Relaxed point defects in In4As3P (Pmm2)

Each is one defect in a periodic cell, named by the atoms that it adds and removes. Nearby atoms may have rearranged, and its site needn't be the most stable one. Unless it was free, the lattice is the bulk crystal's, which may come from another functional.

Ge in place of one As atom (As17GeIn24P6, charge +3), relaxed in r2SCAN+rVV10:
48
Lattice="0 8.5309 -6.0316 0 8.5309 6.0316 12.7926 0 0" pbc="T T T"
As 6.42 8.607 -4.424
As 1.967 8.518 -4.318
As 10.862 8.509 -4.266
In 2.369 10.954 -3.16
In 10.453 10.996 -3.161
In 6.399 6.363 -3.067
In 6.414 10.798 -2.98
In 2.151 6.23 -2.94
In 10.658 6.212 -2.907
Ge 12.783 9.586 -2.615
As 4.244 2.223 -1.469
As 8.563 2.214 -1.471
As 0.019 6.054 -1.474
As 4.31 6.407 -1.508
As 8.482 6.412 -1.507
As 4.276 10.707 -1.436
As 8.551 10.725 -1.432
As 4.232 15.005 -1.409
As 8.588 15.004 -1.411
In 0.014 8.295 -0.193
In 4.281 8.516 0.023
In 8.55 8.524 0.019
In 4.306 0.121 0.071
In 8.541 0.118 0.073
In 4.355 4.342 0.074
In 8.435 4.338 0.063
In 4.293 12.844 0.075
In 8.498 12.855 0.087
In 0.018 4.083 0.17
In 0.002 13.11 0.338
P 10.617 4.437 1.416
As 2.084 8.586 1.433
As 10.743 8.585 1.436
P 2.188 4.427 1.452
As 6.415 8.574 1.536
P 2.179 12.745 1.517
P 6.394 12.799 1.534
P 10.617 12.756 1.519
P 6.401 4.365 1.616
In 2.184 6.466 2.987
In 10.627 6.457 2.976
In 2.117 10.682 3.021
In 6.4 10.715 3.044
In 10.687 10.687 3.016
In 6.406 6.471 3.11
As 0.007 6.289 4.447
As 0.003 10.609 4.554
In 12.789 8.435 5.953

Ge in place of one As atom (As35GeIn48P12, charge -1), relaxed in r2SCAN+rVV10:
96
Lattice="0 8.5309 -12.0631 0 -8.5309 -12.0631 -12.7926 8.5309 0" pbc="T T T"
P -6.404 4.277 -22.612
In -10.663 6.395 -21.161
In -6.399 2.191 -21.128
In -2.116 2.167 -21.125
In -6.413 6.365 -21.125
As -4.261 2.164 -19.601
As -12.783 6.344 -19.583
As -8.541 6.346 -19.584
As -12.781 10.719 -19.583
In -4.262 0 -18.112
In -0.005 0.001 -18.127
In -8.525 8.532 -18.127
In -0.008 -4.265 -18.005
In -8.522 4.269 -18.004
In -4.263 4.266 -18.023
In -0.008 4.266 -18.005
As -6.396 0.001 -16.578
As -2.13 0.001 -16.572
P -10.662 4.264 -16.58
P -6.383 4.271 -16.582
P -2.144 4.262 -16.581
As -10.661 8.532 -16.583
As -6.399 8.532 -16.573
In -2.132 -2.183 -15.089
In -10.661 2.191 -15.079
In -6.391 2.191 -15.101
In -2.132 2.186 -15.091
In -10.661 6.348 -15.095
In -6.398 6.348 -15.091
In -2.138 6.342 -15.1
In -10.661 10.716 -15.094
As -0.023 -6.379 -13.575
As -4.264 -2.164 -13.56
As -8.506 2.153 -13.576
As -4.262 2.168 -13.56
As 0.001 2.174 -13.557
As -12.791 6.358 -13.556
As -8.53 6.359 -13.557
As -4.268 6.366 -13.56
As -0.023 6.379 -13.576
As -8.529 10.705 -13.556
In -4.254 0.002 -12.075
In -12.788 8.532 -12.082
In -8.534 8.531 -12.082
In -4.277 8.532 -12.075
In -4.265 -4.263 -11.977
In -12.741 0 -12.045
In -8.579 0.004 -12.044
In -12.777 4.246 -11.984
In -8.543 4.247 -11.984
In -4.265 4.267 -11.977
In -12.778 12.817 -11.984
In -8.543 12.817 -11.984
As -6.381 0.002 -10.567
As -2.149 8.532 -10.569
P -2.125 -4.275 -10.55
Ge -10.66 0.001 -10.541
As -2.12 0.001 -10.541
P -10.66 4.274 -10.528
P -6.404 4.256 -10.549
P -2.125 4.276 -10.549
As -10.661 8.53 -10.544
As -6.41 8.532 -10.54
P -10.661 12.788 -10.528
In -2.132 -2.188 -9.067
In -10.66 2.136 -9.096
In -6.412 2.168 -9.061
In -2.131 2.19 -9.065
In -6.398 6.342 -9.065
In -10.661 6.352 -9.064
In -2.117 6.366 -9.064
In -10.661 10.709 -9.065
As -4.268 -2.164 -7.538
As -0.002 -2.167 -7.528
As -8.539 2.189 -7.519
As -4.268 2.164 -7.537
As 0 2.168 -7.528
As -8.528 6.365 -7.527
As -4.261 6.367 -7.538
As -8.529 10.701 -7.527
In -4.266 0 -6.049
In -4.264 4.266 -5.959
In -12.79 8.531 -6.047
In -8.533 8.533 -6.048
In -8.522 4.267 -5.94
As -2.134 0.001 -4.514
P -10.662 4.269 -4.515
P -6.384 4.261 -4.517
P -2.144 4.271 -4.517
As -10.661 8.532 -4.502
In -6.397 2.185 -3.028
In -2.137 2.191 -3.038
In -10.661 6.343 -3.016
In -6.394 6.343 -3.038
As -4.266 2.168 -1.497
As -8.507 6.382 -1.511

Ge in place of one As atom (As35GeIn48P12, atomic moments summing to 0.6 μB), relaxed in r2SCAN+rVV10:
96
Lattice="0 8.5309 -12.0631 0 -8.5309 -12.0631 -12.7926 8.5309 0" pbc="T T T"
P -6.415 4.275 -22.623
In -10.677 6.388 -21.167
In -6.415 2.194 -21.136
In -2.136 2.185 -21.128
In -6.424 6.358 -21.134
As -0.004 -2.183 -19.59
As -4.28 2.168 -19.604
As -0.006 2.19 -19.591
As -8.55 6.346 -19.591
In -4.274 0.002 -18.123
In -0.011 0.003 -18.139
In -8.545 8.535 -18.143
In -0.019 -4.266 -18.014
In -8.534 4.267 -18.012
In -4.276 4.27 -18.028
In -0.022 4.271 -18.013
As -6.408 0.002 -16.586
As -2.141 0.005 -16.586
P -10.673 4.265 -16.589
P -6.396 4.272 -16.588
P -2.155 4.271 -16.586
As -10.673 8.535 -16.589
As -6.413 8.534 -16.588
In -2.145 -2.179 -15.107
In -10.671 2.192 -15.095
In -6.4 2.19 -15.113
In -2.142 2.188 -15.105
In -10.672 6.349 -15.109
In -6.412 6.352 -15.106
In -2.152 6.35 -15.108
In -10.673 10.72 -15.107
As -0.027 -6.361 -13.579
As -4.278 -2.162 -13.571
As -0.013 -2.16 -13.571
As -8.521 2.164 -13.584
As -4.274 2.169 -13.568
As -0.012 2.18 -13.568
As -8.541 6.36 -13.567
As -4.279 6.371 -13.566
As -0.026 6.376 -13.578
As -8.54 10.702 -13.567
In -12.762 0.01 -12.088
In -8.6 -0.001 -12.095
In -4.278 0.003 -12.09
In -0.01 0.009 -12.096
In -8.542 8.531 -12.095
In -4.274 8.536 -12.087
In -4.277 -4.26 -11.987
In -0.001 -4.263 -11.992
In -8.554 4.253 -11.99
In -4.277 4.269 -11.986
In 0.001 4.282 -11.988
In -8.553 12.808 -11.991
P -2.139 -4.268 -10.56
As -6.424 0.001 -10.57
P -6.415 4.262 -10.56
P -2.139 4.277 -10.559
As -10.673 8.534 -10.553
As -2.13 8.538 -10.558
Ge -10.669 0.004 -10.531
As -2.142 0.004 -10.549
P -10.675 4.277 -10.54
As -6.411 8.534 -10.546
P -10.671 12.792 -10.538
In -2.141 -2.185 -9.075
In -10.682 2.152 -9.105
In -6.43 2.178 -9.075
In -2.144 2.193 -9.075
In -6.412 6.343 -9.073
In -10.674 6.356 -9.076
In -2.129 6.357 -9.069
In -10.674 10.713 -9.076
As -4.278 -2.161 -7.545
As -0.012 -2.163 -7.536
As -8.553 2.191 -7.529
As -4.283 2.164 -7.549
As -0.013 2.169 -7.537
As -8.544 6.368 -7.536
As -4.274 6.371 -7.545
As -8.545 10.7 -7.535
In -4.281 0.003 -6.063
In -0.009 0.004 -6.059
In -8.545 8.534 -6.057
In -4.277 4.266 -5.972
In -8.539 4.271 -5.95
As -2.146 0.005 -4.522
P -10.677 4.273 -4.525
P -6.397 4.26 -4.531
P -2.157 4.273 -4.528
As -10.674 8.535 -4.51
In -2.151 2.193 -3.05
In -6.402 6.342 -3.056
In -6.41 2.185 -3.043
In -10.672 6.346 -3.032
As -4.276 2.169 -1.505
As -8.52 6.368 -1.522

C in place of one P atom (As18CIn24P5, charge +1), loosely relaxed in r2SCAN+rVV10:
48
Lattice="0 8.5309 -6.0316 0 8.5309 6.0316 12.7926 0 0" pbc="T T T"
In 4.237 8.63 -5.922
As 10.687 8.502 -4.61
As 2.082 8.717 -4.47
As 6.396 8.584 -4.447
In 2.137 6.436 -3.159
In 6.36 6.334 -3.068
In 10.644 6.363 -3.075
In 10.728 10.644 -3.066
In 2.423 10.981 -3.07
In 6.259 10.756 -2.937
As 4.21 6.405 -1.578
As 0.031 6.453 -1.571
As 8.535 10.737 -1.59
As 0.141 10.778 -1.636
As 8.489 6.45 -1.519
As 4.274 10.596 -1.27
As 4.26 14.999 -1.276
In 3.676 4.271 -0.213
In 8.863 4.26 -0.218
In 12.574 4.259 -0.239
In 0.084 8.631 -0.092
In 8.485 8.617 -0.016
In 8.566 12.794 0.046
In 8.473 16.969 -0.008
In 4.251 8.416 0.098
In 4.275 12.799 0.128
In 12.789 12.786 0.056
As 10.694 8.56 1.415
P 10.72 4.266 1.516
P 2.112 12.794 1.515
P 6.444 12.802 1.497
P 10.668 12.794 1.505
As 2.099 8.349 1.552
As 6.409 8.492 1.574
P 5.217 4.278 1.885
C 3.347 4.272 2.01
In 2.156 10.621 2.878
In 2.399 6.082 2.966
In 10.727 6.418 2.966
In 6.354 10.738 2.963
In 10.637 10.691 2.953
In 6.251 6.327 3.095
As 0.128 6.283 4.416
As 8.532 6.322 4.442
As 0.029 10.606 4.442
As 8.486 10.605 4.508
As 4.217 10.651 4.476
In 0.074 8.441 5.939

C in place of one P atom (As18CIn24P5, atomic moments summing to 0.5 μB), loosely relaxed in r2SCAN+rVV10:
48
Lattice="0 8.5309 -6.0316 0 8.5309 6.0316 12.7926 0 0" pbc="T T T"
In 4.238 8.653 -5.94
As 10.685 8.525 -4.639
As 2.077 8.722 -4.494
As 6.392 8.541 -4.444
In 10.604 6.387 -3.124
In 2.083 6.462 -3.132
In 10.754 10.676 -3.099
In 6.303 6.292 -3.024
In 6.272 10.727 -2.962
In 2.401 10.949 -3.042
As 12.729 6.388 -1.619
As 8.552 10.727 -1.617
As 0.136 10.766 -1.608
As 4.162 2.191 -1.509
As 4.149 6.323 -1.511
As 8.475 6.416 -1.52
As 4.293 10.576 -1.272
As 4.29 15.006 -1.278
In 9.129 4.259 -0.25
In 0.088 8.549 -0.16
In 0.295 4.268 -0.061
In 3.233 4.259 -0.119
In 8.502 8.597 -0.034
In 8.544 12.798 0.005
In 8.477 16.996 -0.03
In 4.252 8.39 0.093
In 0.001 12.79 0.069
In 4.254 12.791 0.122
As 10.711 8.53 1.381
P 10.942 4.267 1.475
As 2.092 8.346 1.538
P 2.112 12.794 1.531
P 6.431 12.8 1.482
P 10.635 12.797 1.469
As 6.411 8.537 1.574
P 5.174 4.273 1.906
C 3.398 4.275 2.158
In 10.754 6.385 2.938
In 2.086 10.601 2.91
In 10.612 10.668 2.891
In 2.382 6.119 3
In 6.309 10.778 3.009
In 6.269 6.351 3.054
As 0.125 6.301 4.445
As 8.545 6.337 4.411
As 12.722 10.682 4.415
As 8.486 10.64 4.494
In 0.064 8.523 5.881

C in place of one P atom (As36CIn48P11, charge -1), relaxed in r2SCAN+rVV10:
96
Lattice="0 8.5309 -12.0631 0 -8.5309 -12.0631 -12.7926 8.5309 0" pbc="T T T"
P -6.361 4.265 -22.617
In -6.387 2.176 -21.13
In -2.113 2.208 -21.113
In -10.66 6.383 -21.138
In -6.387 6.355 -21.132
As -0.002 -2.166 -19.6
As -4.259 2.16 -19.585
As -8.525 6.367 -19.6
As -12.734 10.722 -19.643
In -4.263 -0.001 -18.087
In -12.771 8.559 -18.146
In -8.553 8.561 -18.143
In -12.784 4.265 -18.014
In -8.538 4.267 -18.014
In -4.264 4.264 -18.007
In -0.003 4.267 -18.033
As -6.427 0.014 -16.577
As -2.101 -0.014 -16.573
P -10.661 4.264 -16.562
P -6.403 4.264 -16.58
P -2.128 4.265 -16.576
As -10.664 8.533 -16.572
As -6.426 8.517 -16.578
In -2.095 -2.2 -15.065
In -10.66 2.173 -15.071
In -6.434 2.198 -15.065
In -2.133 2.178 -15.094
In -6.435 6.333 -15.068
In -10.66 6.356 -15.071
In -2.134 6.352 -15.093
In -10.66 10.718 -15.09
As -4.258 -2.164 -13.562
As -4.272 2.164 -13.562
As -0.003 2.161 -13.556
As -4.273 6.369 -13.563
As -0.002 6.367 -13.557
As -8.526 10.693 -13.553
As -12.768 2.221 -13.508
As -8.553 2.222 -13.507
As -12.768 6.307 -13.509
As -8.552 6.308 -13.507
In -12.765 0.017 -12.081
In -8.557 0.018 -12.08
In -4.263 0 -12.067
In -12.763 8.51 -12.082
In -8.556 8.511 -12.08
In -4.264 8.532 -12.067
In -4.202 -4.266 -11.974
In -4.328 4.267 -11.975
In -0.011 4.265 -11.976
In -8.517 12.795 -11.974
In -12.506 4.264 -11.8
In -8.817 4.265 -11.8
P -2.042 -4.267 -10.568
P -6.488 4.266 -10.568
P -2.167 4.265 -10.556
As -6.411 0.016 -10.547
As -2.115 -0.017 -10.543
As -10.661 0.078 -10.508
C -10.661 4.263 -10.541
As -10.66 8.451 -10.507
As -6.41 8.515 -10.545
As -2.117 8.548 -10.542
P -10.661 12.796 -10.539
In -10.66 2.455 -9.244
In -10.66 6.073 -9.245
In -2.114 -2.21 -9.053
In -6.415 2.207 -9.054
In -2.14 2.176 -9.068
In -6.414 6.323 -9.052
In -2.14 6.354 -9.069
In -10.66 10.679 -9.075
As -8.585 2.191 -7.58
As -12.735 6.339 -7.582
As -8.586 6.34 -7.582
As -4.259 -2.163 -7.523
As -4.269 2.16 -7.524
As -0.002 2.165 -7.537
As -4.268 6.369 -7.523
As -8.525 10.696 -7.536
In -12.773 8.501 -6.084
In -8.553 8.501 -6.082
In -4.263 -0.001 -6.025
In -8.526 4.266 -5.971
In -4.267 4.264 -5.946
As -2.102 0.013 -4.51
P -10.66 4.265 -4.524
P -6.402 4.266 -4.513
P -2.128 4.265 -4.517
As -10.665 8.528 -4.511
In -6.397 2.178 -3.031
In -2.094 2.198 -3.002
In -10.66 6.343 -3.028
In -6.398 6.353 -3.031
As -4.257 2.164 -1.5
As -8.527 6.368 -1.489

Mg in place of one In atom (As18In23MgP6, charge +1), loosely relaxed in r2SCAN+rVV10:
48
Lattice="0 8.5309 -6.0316 0 8.5309 6.0316 12.7926 0 0" pbc="T T T"
In 0.002 8.39 -5.843
As 6.396 8.532 -4.508
As 10.61 8.569 -4.458
As 2.173 8.534 -4.44
In 2.155 6.215 -3.102
In 10.664 6.258 -3.099
In 6.404 10.716 -3.08
In 6.399 6.363 -3.014
In 2.208 10.727 -2.952
In 10.597 10.759 -2.962
As 0.011 5.642 -1.653
As 12.78 2.958 -1.649
As 4.236 2.152 -1.509
As 8.542 2.178 -1.506
As 4.247 6.349 -1.506
As 8.555 6.373 -1.508
As 0.002 10.607 -1.522
As 4.339 10.662 -1.48
As 8.47 10.675 -1.479
As 4.327 14.912 -1.473
As 8.454 14.924 -1.481
In 4.279 8.508 -0.023
In 8.518 8.525 -0.013
In 4.363 12.784 0.033
In 8.427 12.801 0.03
In 12.79 12.771 0.029
In 4.256 4.248 0.077
In 8.534 4.277 0.08
In 12.785 8.59 0.171
Mg 0.003 4.257 0.608
P 2.196 12.775 1.344
P 10.592 12.816 1.345
P 6.394 4.266 1.479
As 6.393 8.526 1.517
P 2.229 4.249 1.617
P 10.567 4.287 1.61
As 2.181 8.5 1.584
As 10.613 8.538 1.604
P 6.396 12.795 1.563
In 2.122 10.806 2.939
In 10.642 10.851 2.939
In 6.389 6.347 2.953
In 6.394 10.693 3.013
In 2.203 6.31 3.072
In 10.586 6.338 3.077
As -0.001 6.411 4.512
In 4.277 8.531 6.019
In 8.505 8.546 6.007

Mg in place of one In atom (As36In47MgP12, charge -1), relaxed in r2SCAN+rVV10:
96
Lattice="0 8.5309 -12.0631 0 -8.5309 -12.0631 -12.7926 8.5309 0" pbc="T T T"
P -6.411 4.264 -22.619
In -6.392 2.185 -21.129
In -2.144 2.22 -21.144
In -6.391 6.344 -21.128
In -10.663 6.356 -21.136
As 0 -2.17 -19.594
As -4.265 2.159 -19.589
As 0.001 2.159 -19.608
As -8.528 6.363 -19.6
In -4.264 -0.003 -18.111
In 0 0.004 -18.112
In -8.528 8.527 -18.11
In 0 -4.267 -18.004
In -8.533 4.264 -18.016
In -4.261 4.265 -18.016
In 0 4.264 -18.031
As -6.396 -0.001 -16.574
As -2.136 -0.005 -16.579
P -10.655 4.264 -16.574
P -6.396 4.265 -16.582
P -2.127 4.264 -16.58
As -10.657 8.525 -16.579
As -6.396 8.53 -16.574
In -2.086 -2.181 -15.077
In -10.706 2.179 -15.076
In -6.4 2.182 -15.092
In -2.124 2.177 -15.097
In -10.708 6.349 -15.077
In -6.401 6.346 -15.091
In -2.125 6.352 -15.096
In -10.667 10.708 -15.097
As -4.254 -2.177 -13.573
As -8.538 2.175 -13.573
As -4.26 2.159 -13.564
As 0.001 2.16 -13.556
As -8.54 6.353 -13.572
As -4.261 6.37 -13.564
As 0 6.369 -13.555
As -8.531 10.689 -13.564
As 0.001 -6.289 -13.528
As -0.001 -2.244 -13.529
In 0.001 -8.481 -12.128
In 0 -0.052 -12.128
In -8.54 0.011 -12.081
In -4.252 -0.013 -12.082
In -8.541 8.516 -12.08
In -4.252 8.542 -12.081
In -4.257 -4.266 -11.965
In -8.535 4.264 -11.964
In -4.253 4.265 -11.987
In 0.001 4.264 -11.992
In -8.539 12.794 -11.987
Mg 0.001 -4.266 -11.927
P -2.128 -4.266 -10.575
As -6.396 -0.001 -10.552
P -10.663 4.264 -10.574
P -6.38 4.264 -10.556
As -6.396 8.529 -10.552
As -10.676 0.011 -10.547
As -2.116 -0.014 -10.547
P -2.125 4.265 -10.547
As -10.677 8.514 -10.548
As -2.115 8.544 -10.547
P -10.666 12.794 -10.547
In -2.144 -2.222 -9.082
In -10.648 2.219 -9.081
In -6.4 2.184 -9.065
In -2.129 2.172 -9.073
In -10.647 6.307 -9.079
In -6.4 6.344 -9.065
In -2.129 6.358 -9.073
In -10.663 10.7 -9.073
As -4.265 -2.16 -7.524
As 0 -2.162 -7.545
As -8.527 2.158 -7.525
As -4.263 2.165 -7.537
As 0 2.167 -7.531
As -8.526 6.369 -7.524
As -4.263 6.363 -7.537
As -8.529 10.696 -7.537
In -4.263 0.002 -6.047
In 0.001 -0.007 -6.049
In -8.53 4.263 -5.952
In -4.26 4.264 -5.952
In -8.528 8.532 -6.047
As -2.134 0.004 -4.515
P -10.666 4.264 -4.518
P -6.396 4.264 -4.517
P -2.137 4.264 -4.511
As -10.657 8.534 -4.515
In -6.391 2.182 -3.028
In -2.084 2.18 -3.012
In -6.393 6.347 -3.028
In -10.669 6.351 -3.033
As -4.253 2.175 -1.509
As -8.533 6.369 -1.501

Ca in place of one In atom (As18CaIn23P6, charge -1), relaxed in r2SCAN+rVV10:
48
Lattice="0 8.5309 -6.0316 0 8.5309 6.0316 12.7926 0 0" pbc="T T T"
As 2.132 8.573 -4.551
As 10.656 8.577 -4.553
As 6.394 8.559 -4.482
In 2.109 6.388 -3.091
In 10.663 6.392 -3.095
In 6.388 6.345 -3.037
In 2.187 10.704 -2.989
In 6.394 10.735 -3.006
In 10.604 10.709 -2.992
As 12.78 6.407 -1.609
As 4.256 2.178 -1.537
As 8.533 2.182 -1.536
As 4.246 6.349 -1.53
As 8.53 6.352 -1.532
As 12.791 10.713 -1.517
As 12.788 14.891 -1.513
As 4.294 10.659 -1.44
As 8.496 10.661 -1.443
As 4.286 14.931 -1.444
As 8.5 14.931 -1.444
In 12.786 8.517 -0.097
In 4.286 0.054 -0.006
In 8.502 0.056 -0.006
In 4.282 8.474 0
In 8.503 8.477 -0.002
In 4.292 4.26 0.081
In 8.497 4.264 0.082
In 4.254 12.796 0.082
In 8.533 12.796 0.082
In 12.79 12.8 0.07
Ca 0.004 4.296 0.221
P 6.394 4.267 1.517
As 2.122 8.486 1.481
As 10.66 8.493 1.483
P 2.13 12.793 1.502
P 6.392 12.8 1.503
P 10.656 12.794 1.501
P 2.327 4.255 1.64
P 10.467 4.263 1.634
As 6.393 8.501 1.552
In 2.111 10.669 2.947
In 2.18 6.345 3.037
In 6.393 6.326 3.03
In 10.605 6.35 3.035
In 6.395 10.719 2.985
In 10.681 10.673 2.952
As 0.002 10.684 4.448
In -0.001 8.559 5.943

Ca in place of one In atom (As18CaIn23P6, charge +1), loosely relaxed in r2SCAN+rVV10:
48
Lattice="0 8.5309 -6.0316 0 8.5309 6.0316 12.7926 0 0" pbc="T T T"
Ca 12.761 8.53 -5.553
As 6.406 8.516 -4.515
As 2.544 8.503 -4.324
As 10.208 8.531 -4.292
In 2.214 6.272 -2.988
In 6.405 6.339 -3.02
In 10.62 6.277 -3.003
In 6.392 10.692 -3.023
In 2.164 10.755 -3.011
In 10.581 10.767 -2.976
As 8.537 2.208 -1.555
As 4.269 14.829 -1.551
As 8.549 14.846 -1.556
As 0.011 6.382 -1.539
As 4.284 10.699 -1.46
As 12.785 10.661 -1.533
As 0.016 14.97 -1.461
As 4.326 6.331 -1.426
As 8.504 6.329 -1.447
As 8.469 10.708 -1.425
In 12.79 4.232 -0.008
In 4.261 8.526 0.003
In 8.532 8.512 0.002
In 12.791 8.519 -0.017
In 0.004 12.814 0.001
In 4.274 4.211 0.11
In 8.538 4.228 0.122
In 4.259 12.799 0.113
In 8.514 12.824 0.113
P 6.403 4.214 1.514
P 2.114 4.252 1.48
P 10.689 4.256 1.497
As 2.126 8.513 1.52
As 6.399 8.519 1.539
As 10.669 8.521 1.522
P 2.113 12.774 1.497
P 6.39 12.819 1.518
P 10.676 12.788 1.479
In 2.081 6.318 2.991
In 6.407 6.302 2.969
In 10.74 6.332 2.998
In 2.057 10.701 2.994
In 6.392 10.731 2.974
In 10.717 10.723 2.984
As 4.247 10.712 4.478
As 12.782 10.604 4.563
In 4.318 8.507 5.844
In 8.479 8.522 5.834

Ca in place of one In atom (As18CaIn23P6, atomic moments summing to 0.6 μB), relaxed in r2SCAN+rVV10:
48
Lattice="0 8.5309 -6.0316 0 8.5309 6.0316 12.7926 0 0" pbc="T T T"
As 2.133 8.558 -4.539
As 6.39 8.556 -4.493
As 10.652 8.584 -4.538
In 2.096 6.376 -3.072
In 10.67 6.401 -3.08
In 6.387 6.35 -3.047
In 2.175 10.695 -2.987
In 6.388 10.733 -3.023
In 10.6 10.735 -2.999
As 12.781 6.365 -1.569
As 4.256 2.171 -1.535
As 8.518 2.185 -1.525
As 4.253 6.347 -1.535
As 8.532 6.361 -1.532
As 8.493 10.676 -1.455
As 12.785 10.703 -1.516
As 4.281 14.922 -1.461
As 8.492 14.938 -1.457
As 12.781 14.869 -1.515
As 4.299 10.668 -1.445
In 12.774 8.504 -0.098
In 4.273 0.04 -0.018
In 8.502 0.051 -0.01
In 4.281 8.475 -0.02
In 8.495 8.495 -0.019
In 4.295 4.261 0.065
In 8.496 4.279 0.074
In 4.249 12.804 0.08
In 8.522 12.809 0.071
In 12.79 12.785 0.075
Ca 0.024 4.162 0.174
P 6.397 4.268 1.514
As 2.128 8.479 1.461
As 6.395 8.512 1.541
As 10.654 8.502 1.48
P 2.131 12.794 1.504
P 6.393 12.804 1.5
P 10.651 12.816 1.494
P 2.344 4.252 1.648
P 10.489 4.281 1.612
In 2.134 10.664 2.923
In 10.622 10.702 2.93
In 6.384 6.334 3.01
In 2.158 6.354 3.024
In 10.597 6.361 3.023
In 6.387 10.723 2.977
As 12.782 10.562 4.367
In 12.783 8.519 5.97

Co in place of one In atom (As18CoIn23P6, atomic moments summing to 1.9 μB), loosely relaxed in r2SCAN+rVV10:
48
Lattice="0 8.5309 -6.0316 0 8.5309 6.0316 12.7926 0 0" pbc="T T T"
As 2.095 8.483 -4.49
As 6.396 8.515 -4.532
As 10.693 8.484 -4.482
In 2.079 10.745 -3.13
In 10.702 10.75 -3.126
In 6.394 6.347 -3.026
In 6.392 10.71 -3.041
In 2.073 6.31 -2.944
In 10.7 6.303 -2.949
As 4.22 10.719 -1.554
As 8.567 10.719 -1.551
As 4.253 2.156 -1.481
As 8.536 2.157 -1.484
As 4.259 6.375 -1.486
As 8.528 6.377 -1.474
As 12.79 10.702 -1.523
As 12.788 14.899 -1.521
As 0.003 2.352 -1.295
As 12.789 6.198 -1.292
In 12.789 8.516 -0.035
In 4.221 8.563 -0.021
In 8.559 8.571 -0.015
In 4.233 17.025 -0.014
In 8.557 17.027 -0.013
In 4.233 4.266 0.091
In 8.557 4.26 0.096
Co 12.791 4.275 0.149
In 0 12.801 0.079
In 4.244 12.793 0.074
In 8.54 12.795 0.076
P 1.952 4.279 1.33
P 10.838 4.28 1.337
P 6.394 4.268 1.507
As 2.102 8.58 1.547
As 6.391 8.55 1.49
As 10.686 8.582 1.547
P 2.118 12.798 1.541
P 6.393 12.792 1.51
P 10.673 12.79 1.539
In 2.084 6.313 2.91
In 10.696 6.314 2.911
In 6.391 6.353 2.992
In 6.392 10.706 3.013
In 2.07 10.743 3.084
In 10.723 10.742 3.091
As 4.221 6.348 4.486
As 8.561 6.348 4.489
In 12.788 8.553 5.98

Co in place of one In atom (As18CoIn23P6, charge +2), loosely relaxed in r2SCAN+rVV10:
48
Lattice="0 8.5309 -6.0316 0 8.5309 6.0316 12.7926 0 0" pbc="T T T"
Co 0.027 8.557 -5.987
As 1.891 8.548 -4.692
As 10.945 8.519 -4.716
As 6.412 8.526 -4.526
In 2.106 6.346 -3.087
In 6.419 6.32 -3.079
In 10.729 6.338 -3.088
In 2.093 10.724 -3.078
In 6.414 10.73 -3.078
In 10.737 10.713 -3.101
As 4.266 6.394 -1.57
As 8.573 6.392 -1.567
As 4.262 10.662 -1.57
As 8.573 10.651 -1.58
As 4.259 2.195 -1.468
As 8.55 2.192 -1.471
As 0.02 6.332 -1.511
As 0.012 10.737 -1.496
As 4.265 14.869 -1.468
As 8.549 14.863 -1.476
As 0.025 1.866 -1.301
As 12.784 15.237 -1.273
In 0.01 8.53 -0.032
In 4.3 8.525 -0.041
In 8.521 8.526 -0.037
In 0.019 4.199 0.087
In 4.242 4.326 0.083
In 8.574 4.326 0.082
In 4.247 12.727 0.074
In 8.566 12.724 0.063
In 0.005 12.864 0.091
P 6.411 4.297 1.477
P 10.707 4.322 1.542
As 2.15 8.537 1.492
As 6.41 8.531 1.531
As 10.672 8.525 1.5
P 10.688 12.747 1.539
P 2.115 12.753 1.537
P 6.409 12.754 1.476
P 2.123 4.326 1.551
In 6.406 6.345 3.006
In 10.689 6.412 3.049
In 2.129 10.646 3.038
In 10.685 10.642 3.042
In 6.396 10.711 3.012
In 2.123 6.431 3.055
In 4.253 8.53 5.992
In 8.564 8.52 5.98

Co in place of one In atom (As18CoIn23P6, charge -2, atomic moments summing to 1.8 μB), relaxed in r2SCAN+rVV10:
48
Lattice="0 8.5309 -6.0316 0 8.5309 6.0316 12.7926 0 0" pbc="T T T"
As 2.095 8.517 -4.504
As 6.394 8.53 -4.528
As 10.694 8.521 -4.502
In 2.102 10.779 -3.112
In 10.682 10.781 -3.107
In 2.02 6.337 -2.971
In 10.769 6.339 -2.972
In 6.394 6.356 -3.012
In 6.39 10.722 -3.033
As 4.235 2.179 -1.507
As 8.55 2.182 -1.507
As 4.235 6.352 -1.507
As 8.553 6.358 -1.506
As 4.232 10.694 -1.522
As 8.549 10.695 -1.523
As 12.79 10.678 -1.514
As 4.236 14.899 -1.522
As 8.551 14.901 -1.52
As 12.788 2.432 -1.315
As 12.791 6.104 -1.312
In 0.001 8.433 -0.1
In 4.223 8.526 -0.016
In 8.561 8.53 -0.012
In 4.206 4.264 0.126
In 8.58 4.269 0.124
In -0.001 12.8 0.061
In 4.249 12.795 0.072
In 8.539 12.797 0.072
Co 12.786 4.264 0.272
P 1.979 4.265 1.365
P 10.802 4.268 1.37
P 6.394 4.267 1.499
As 2.093 8.543 1.53
As 6.39 8.537 1.501
As 10.696 8.548 1.527
P 2.126 12.796 1.523
P 6.394 12.799 1.514
P 10.663 12.798 1.522
In 2.105 6.278 2.921
In 10.683 6.285 2.922
In 6.394 6.342 2.998
In 6.392 10.708 3.018
In 2.019 10.72 3.061
In 10.765 10.723 3.062
As 12.79 6.392 4.516
In 12.79 8.632 5.933
In 4.227 8.533 6.016
In 8.561 8.536 6.018
